Relaxed crystal structures

LaCoGeH (P4/nmm), relaxed in r2SCAN:
{"group": "P4/nmm", "origin": 2, "cell": {"a": 4.008, "c": 8.08}, "sites": [["La", "2c", 0.25, 0.25, 0.325], ["Co", "2a", 0.75, 0.25, 0], ["Ge", "2c", 0.25, 0.25, 0.8497], ["H", "2b", 0.75, 0.25, 0.5]]}

TiFeCoGe (P4/nmm), relaxed in r2SCAN:
{"group": "P4/nmm", "origin": 2, "cell": {"a": 4.159, "c": 5.661}, "sites": [["Ti", "2c", 0.25, 0.25, 0.2541], ["Co", "2a", 0.75, 0.25, 0], ["Ge", "2c", 0.25, 0.25, 0.7479], ["Fe", "2b", 0.75, 0.25, 0.5]]}

TiFeCoGe (P4/nmm), no spin, relaxed in r2SCAN:
{"group": "P4/nmm", "origin": 2, "cell": {"a": 4.099, "c": 5.654}, "sites": [["Ti", "2c", 0.25, 0.25, 0.249], ["Co", "2a", 0.75, 0.25, 0], ["Ge", "2c", 0.25, 0.25, 0.7532], ["Fe", "2b", 0.75, 0.25, 0.5]]}

NbCoGeH (P4/nmm), relaxed in r2SCAN:
{"group": "P4/nmm", "origin": 2, "cell": {"a": 3.681, "c": 6.522}, "sites": [["Nb", "2c", 0.25, 0.25, 0.3572], ["Co", "2a", 0.75, 0.25, 0], ["Ge", "2c", 0.25, 0.25, 0.7924], ["H", "2b", 0.75, 0.25, 0.5]]}

ZrCoGeO (P4/nmm), relaxed in r2SCAN:
{"group": "P4/nmm", "origin": 2, "cell": {"a": 3.709, "c": 7.754}, "sites": [["Zr", "2c", 0.25, 0.25, 0.3461], ["Co", "2a", 0.75, 0.25, 0], ["Ge", "2c", 0.25, 0.25, 0.8291], ["O", "2b", 0.75, 0.25, 0.5]]}

TiCoGeH (P4/nmm), relaxed in r2SCAN:
{"group": "P4/nmm", "origin": 2, "cell": {"a": 3.633, "c": 6.482}, "sites": [["Ti", "2c", 0.25, 0.25, 0.3502], ["Co", "2a", 0.75, 0.25, 0], ["Ge", "2c", 0.25, 0.25, 0.7855], ["H", "2b", 0.75, 0.25, 0.5]]}

LuCo2GeSi (P4/nmm), relaxed in r2SCAN:
{"group": "P4/nmm", "origin": 2, "cell": {"a": 3.838, "c": 9.801}, "sites": [["Lu", "2c", 0.25, 0.25, 0.2559], ["Co", "2a", 0.75, 0.25, 0], ["Co", "2b", 0.75, 0.25, 0.5], ["Ge", "2c", 0.25, 0.25, 0.8705], ["Si", "2c", 0.25, 0.25, 0.6179]]}

Fe2CoGe (P4/nmm), relaxed in r2SCAN:
{"group": "P4/nmm", "origin": 2, "cell": {"a": 4.001, "c": 5.802}, "sites": [["Fe", "2c", 0.25, 0.25, 0.2523], ["Co", "2a", 0.75, 0.25, 0], ["Ge", "2c", 0.25, 0.25, 0.7588], ["Fe", "2b", 0.75, 0.25, 0.5]]}
